Relaxed structures: R-3m KTbS2(0001) on R-3m BaGeF6(11-20)

6 cells of KTbS2(0001) on 3 of BaGeF6(11-20), with [1-100] along [0001]; the film is strained by +4.0% and +0.9% in the plane and −1.6% along its normal. The learned potential PET-MAD placed the film on the substrate, for up to three pairs of terminations. DFT then relaxed up to 6 Å on each side of the interface, with the rest of the substrate held and the rest of the film rigid, and the same atoms of each slab alone.

The interface (15 Ba, 90 F, 15 Ge, 18 K, 36 S and 18 Tb atoms), relaxed in r2SCAN+rVV10:
192
Lattice="3.4507 6.157 0 -10.9857 6.157 0 0 0 53.76" pbc="T T F"
F -4.206 2.369 6.758
F 0.606 2.369 6.758
F -1.97 3.779 6.756
F -5.568 8.526 6.758
F -8.143 9.936 6.756
F -3.331 9.936 6.756
Ge -3.086 3.074 7.942
Ge -9.259 9.231 7.942
Ge -4.447 9.231 7.942
F -2.259 1.449 7.969
F -3.91 4.699 7.972
F 0.902 4.699 7.972
F -8.432 7.606 7.969
F -3.62 7.606 7.969
F -5.272 10.856 7.972
Ba -6.171 6.154 8.108
Ba -1.359 6.154 8.108
Ba -7.533 12.311 8.108
F -4.194 2.46 9.253
F 0.618 2.46 9.253
F -1.975 3.693 9.25
F -5.555 8.617 9.253
F -8.149 9.85 9.25
F -3.336 9.85 9.25
F -9.729 5.569 10.458
F -4.917 5.569 10.458
F -0.105 5.569 10.458
F -7.429 6.743 10.457
F -2.617 6.743 10.457
F 2.195 6.743 10.457
Ba -0.681 3.077 11.648
Ba -6.855 9.234 11.648
Ba -2.043 9.234 11.648
F -7.849 4.512 11.705
F -3.037 4.512 11.705
F 1.775 4.512 11.705
Ge -8.579 6.155 11.718
Ge -3.767 6.155 11.718
Ge 1.046 6.155 11.718
F -9.308 7.798 11.703
F -4.496 7.798 11.703
F 0.316 7.798 11.703
F -9.739 5.57 12.959
F -4.926 5.57 12.959
F -0.114 5.57 12.959
F -7.421 6.744 12.959
F -2.608 6.744 12.959
F 2.204 6.744 12.959
F -4.246 2.491 14.086
F 0.566 2.491 14.086
F -1.928 3.666 14.086
F -5.607 8.648 14.086
F -8.101 9.823 14.086
F -3.289 9.823 14.086
Ba 0 0 15.34
F -2.351 1.429 15.34
Ge -3.087 3.078 15.34
Ge 1.725 3.078 15.34
F -3.822 4.727 15.34
F 0.99 4.728 15.34
Ba -6.174 6.157 15.34
Ba -1.361 6.157 15.34
F -8.525 7.586 15.34
F -3.713 7.587 15.34
Ge -4.448 9.235 15.34
F -5.184 10.884 15.34
F -4.246 2.491 16.594
F 0.566 2.491 16.594
F -1.928 3.666 16.594
F -5.607 8.648 16.594
F -8.101 9.823 16.594
F -3.289 9.823 16.594
F -9.739 5.57 17.722
F -4.926 5.57 17.722
F -0.114 5.57 17.722
F -7.421 6.744 17.722
F -2.608 6.744 17.722
F 2.204 6.744 17.722
Ba -0.681 3.081 19.015
F -7.845 4.517 18.978
F -3.035 4.504 18.969
F 1.775 4.513 18.977
Ge -3.762 6.149 18.968
Ge -8.581 6.157 18.963
Ge 1.042 6.157 18.971
F -9.312 7.798 18.974
F -4.499 7.79 18.984
F 0.316 7.803 18.978
Ba -6.85 9.234 19.009
Ba -2.041 9.222 19.018
F -9.73 5.57 20.227
F -4.918 5.555 20.226
F -0.11 5.582 20.234
F -7.43 6.744 20.225
F -2.616 6.722 20.237
F 2.198 6.736 20.231
F 0.598 2.41 21.401
F -4.194 2.451 21.442
F -1.97 3.699 21.421
F -5.552 8.626 21.405
F -8.165 9.805 21.396
F -3.323 9.835 21.404
Ba -6.167 6.153 22.54
Ba -7.529 12.255 22.587
F -2.245 1.445 22.727
Ge 1.696 3.047 22.694
Ge -3.068 3.073 22.718
F -3.898 4.7 22.739
F 0.881 4.668 22.666
Ba -1.357 6.162 22.69
F -8.446 7.585 22.722
F -3.626 7.601 22.695
Ge -4.435 9.229 22.718
F -5.249 10.858 22.688
F 0.576 2.347 23.891
F -4.175 2.402 23.941
F -1.937 3.754 23.914
F -5.584 8.536 23.885
F -8.161 9.901 23.879
F -3.292 9.929 23.886
K -7.396 8.432 26.002
K -1.155 2.226 26.114
K -4.978 4.06 26.096
S -2.52 4.168 27.898
S -6.187 6.238 27.869
S 1.068 6.227 27.875
S -2.619 8.249 27.944
S -9.778 8.273 27.936
S -6.277 10.313 27.973
Tb 0.01 0.035 29.337
Tb -7.341 4.142 29.34
Tb -0.083 4.181 29.349
Tb -3.769 6.215 29.344
Tb -3.669 2.077 29.373
Tb -7.419 8.266 29.489
S -1.249 2.102 30.8
S -4.924 4.151 30.807
S 2.284 4.16 30.844
S -8.581 6.183 30.845
S -1.366 6.18 30.814
S -5.014 8.236 30.845
K 1.138 2.071 32.949
K -2.524 4.123 32.949
K -6.186 6.175 32.949
K 1.032 6.175 32.949
K -2.63 8.228 32.949
K -6.292 10.28 32.949
S -0.011 0.021 35.078
S -3.673 2.073 35.078
S -7.335 4.126 35.078
S -0.116 4.125 35.078
S -3.778 6.178 35.078
S -7.44 8.23 35.078
Tb -1.269 2.071 36.529
Tb -4.931 4.123 36.529
Tb 2.288 4.123 36.529
Tb -8.592 6.175 36.529
Tb -1.374 6.175 36.529
Tb -5.036 8.227 36.529
S 1.135 2.066 37.983
S -2.527 4.119 37.983
S -6.189 6.171 37.983
S 1.029 6.171 37.983
S -2.633 8.223 37.983
S -6.295 10.276 37.983
K -0.013 0.018 40.11
K -3.675 2.071 40.11
K -7.336 4.123 40.11
K -0.118 4.123 40.11
K -3.78 6.175 40.11
K -7.442 8.228 40.11
S -1.288 2.037 42.222
S -4.95 4.089 42.222
S 2.288 4.125 42.221
S -8.612 6.142 42.222
S -1.374 6.177 42.221
S -5.036 8.229 42.221
Tb 1.133 2.065 43.639
Tb -2.529 4.118 43.639
Tb -6.191 6.17 43.639
Tb 1.005 6.128 43.69
Tb -2.656 8.181 43.69
Tb -6.318 10.233 43.69
S -0.145 4.08 45.081
S -3.807 6.133 45.081
S 3.427 6.158 45.128
S -7.468 8.185 45.081
S -0.235 8.21 45.128
S -3.897 10.263 45.128
K -1.284 2.039 46.929
K -4.945 4.091 46.929
K -8.607 6.144 46.929

The strained slab of R-3m KTbS2(0001) alone (18 K, 36 S and 18 Tb atoms), relaxed in r2SCAN+rVV10:
72
Lattice="3.4507 6.157 0 -10.9857 6.157 0 0 0 34.56" pbc="T T F"
K -7.373 8.304 6.83
K -1.173 2.024 6.959
K -4.979 4.158 6.959
S -2.509 4.103 8.701
S -6.188 6.214 8.746
S -9.773 8.223 8.745
S 1.07 6.171 8.758
S -2.613 8.235 8.758
S -6.279 10.255 8.795
Tb -0.085 4.129 10.173
Tb -3.751 6.184 10.174
Tb -0.214 8.195 10.203
Tb -3.888 10.259 10.18
Tb -7.522 12.295 10.18
Tb -7.416 8.226 10.328
S -1.243 2.061 11.632
S -4.912 4.117 11.632
S -1.369 6.138 11.636
S 2.284 4.112 11.678
S -8.585 6.143 11.679
S -5.003 8.197 11.679
K 1.141 2.034 13.777
K -2.521 4.087 13.777
K -6.183 6.139 13.777
K 1.035 6.139 13.777
K -2.627 8.191 13.777
K -6.289 10.244 13.777
S -0.113 4.089 15.905
S -3.775 6.141 15.905
S 3.443 6.141 15.905
S -7.437 8.194 15.905
S -0.219 8.194 15.905
S -3.881 10.246 15.905
Tb -1.266 2.034 17.357
Tb -4.928 4.087 17.357
Tb 2.291 4.086 17.357
Tb -8.589 6.139 17.357
Tb -1.371 6.139 17.357
Tb -5.033 8.191 17.357
S 1.138 2.03 18.811
S -2.524 4.082 18.811
S -6.186 6.135 18.811
S 1.032 6.135 18.811
S -2.63 8.187 18.811
S -6.292 10.239 18.811
K -0.115 4.087 20.938
K -3.777 6.139 20.938
K 3.441 6.139 20.938
K -7.439 8.191 20.938
K -0.221 8.191 20.938
K -3.883 10.244 20.938
S -1.286 2.001 23.049
S -4.947 4.053 23.049
S 2.291 4.088 23.048
S -8.609 6.105 23.049
S -1.371 6.141 23.048
S -5.033 8.193 23.048
Tb 1.136 2.029 24.466
Tb -2.526 4.081 24.466
Tb -6.188 6.134 24.466
Tb 1.008 6.092 24.518
Tb -2.653 8.145 24.518
Tb -6.315 10.197 24.518
S -0.142 4.044 25.908
S -3.804 6.096 25.908
S -7.465 8.149 25.908
S 3.43 6.122 25.956
S -0.232 8.174 25.956
S -3.894 10.226 25.956
K -1.281 2.003 27.756
K -4.942 4.055 27.756
K -8.604 6.107 27.756
